Relaxed surfaces of Ni2Si (P63/mmc)

Miller indices refer to the conventional cell with roughly a = 3.9 Å, c = 4.9 Å. A slab's termination, or an adsorbate's site, needn't be the most stable one. Unless it was free, the lattice is the bulk crystal's, which may come from another functional.

A (11-20) slab with N added as an adsorbate (NNi40Si20), relaxed in RPBE with the first 36 atoms held:
61
Lattice="5.0311 6.8246 0 -5.0311 6.8246 0 0 0 21.8604" pbc="T T F"
Ni -1.258 5.87 5.616
Ni 3.773 5.87 5.616
Ni -3.773 7.779 5.616
Ni 1.258 7.779 5.616
Si -3.773 5.474 5.674
Si 1.258 5.474 5.674
Si -1.258 8.176 5.674
Si 3.773 8.176 5.674
Ni -2.516 3.412 5.886
Ni 0 3.412 5.886
Ni 2.516 3.412 5.886
Ni 0 10.237 5.886
Si 1.258 2.195 7.589
Si -1.258 4.629 7.589
Si 1.258 9.02 7.589
Si -1.258 11.454 7.589
Ni 0 0 7.728
Ni -2.516 6.825 7.728
Ni 0 6.825 7.728
Ni 2.516 6.825 7.728
Ni -1.258 2.294 7.785
Ni 1.258 4.531 7.785
Ni -1.258 9.119 7.785
Ni 1.258 11.355 7.785
Ni -2.516 3.412 9.68
Ni 0 3.412 9.68
Ni 2.516 3.412 9.68
Si -3.773 5.687 9.68
Ni -1.258 5.687 9.68
Si 1.258 5.687 9.68
Ni 3.773 5.687 9.68
Ni -3.773 7.962 9.68
Si -1.258 7.962 9.68
Ni 1.258 7.962 9.68
Si 3.773 7.962 9.68
Ni 0 10.237 9.68
Ni 0.001 0.03 11.557
Ni -1.228 2.297 11.588
Ni 1.254 4.508 11.604
Ni -2.518 6.858 11.556
Ni -1.296 9.12 11.586
Ni 1.259 11.428 11.635
Ni -0.012 6.791 11.728
Ni 2.525 6.807 11.677
Si 1.253 9.101 11.676
Si -1.26 11.43 11.741
Si 1.253 2.154 11.777
Si -1.254 4.613 11.751
Ni -0.003 3.36 13.542
Ni -0.021 10.184 13.456
Ni 2.519 10.182 13.462
Si 1.37 5.777 13.576
Si -1.273 8.097 13.648
Ni -2.53 10.166 13.55
Ni -1.567 5.827 13.697
Ni 4.003 5.848 13.682
Ni -3.786 7.595 13.727
Ni 1.255 7.99 13.705
Si 3.792 8.122 13.659
Si -3.8 5.293 13.917
N 1.241 4.32 14.523

A (11-20) slab with N added as an adsorbate (NNi40Si20), relaxed in RPBE with the first 36 atoms held:
61
Lattice="5.0311 6.8246 0 -5.0311 6.8246 0 0 0 21.8604" pbc="T T F"
Ni -1.258 5.87 5.616
Ni 3.773 5.87 5.616
Ni -3.773 7.779 5.616
Ni 1.258 7.779 5.616
Si -3.773 5.474 5.674
Si 1.258 5.474 5.674
Si -1.258 8.176 5.674
Si 3.773 8.176 5.674
Ni -2.516 3.412 5.886
Ni 0 3.412 5.886
Ni 2.516 3.412 5.886
Ni 0 10.237 5.886
Si 1.258 2.195 7.589
Si -1.258 4.629 7.589
Si 1.258 9.02 7.589
Si -1.258 11.454 7.589
Ni 0 0 7.728
Ni -2.516 6.825 7.728
Ni 0 6.825 7.728
Ni 2.516 6.825 7.728
Ni -1.258 2.294 7.785
Ni 1.258 4.531 7.785
Ni -1.258 9.119 7.785
Ni 1.258 11.355 7.785
Ni -2.516 3.412 9.68
Ni 0 3.412 9.68
Ni 2.516 3.412 9.68
Si -3.773 5.687 9.68
Ni -1.258 5.687 9.68
Si 1.258 5.687 9.68
Ni 3.773 5.687 9.68
Ni -3.773 7.962 9.68
Si -1.258 7.962 9.68
Ni 1.258 7.962 9.68
Si 3.773 7.962 9.68
Ni 0 10.237 9.68
Ni 0 0 11.636
Ni -1.247 2.255 11.597
Ni 1.245 4.525 11.596
Ni 2.519 6.781 11.575
Ni -2.519 6.868 11.575
Ni -1.245 9.124 11.596
Ni 1.247 11.395 11.597
Si -1.248 4.574 11.699
Ni 0 6.825 11.683
Si 1.248 9.075 11.699
Si 1.242 2.181 11.784
Si -1.242 11.468 11.784
Ni -2.516 3.412 13.445
Ni 2.516 3.412 13.48
Ni 0.007 3.468 13.472
Ni -0.007 10.181 13.472
Si 1.306 5.574 13.663
Ni -1.619 5.7 13.688
Ni 1.619 7.949 13.688
Si -1.306 8.075 13.663
Si -3.942 5.402 13.769
Ni 3.739 5.942 13.76
Ni -3.739 7.707 13.76
Si 3.942 8.247 13.769
N 0 6.825 14.045
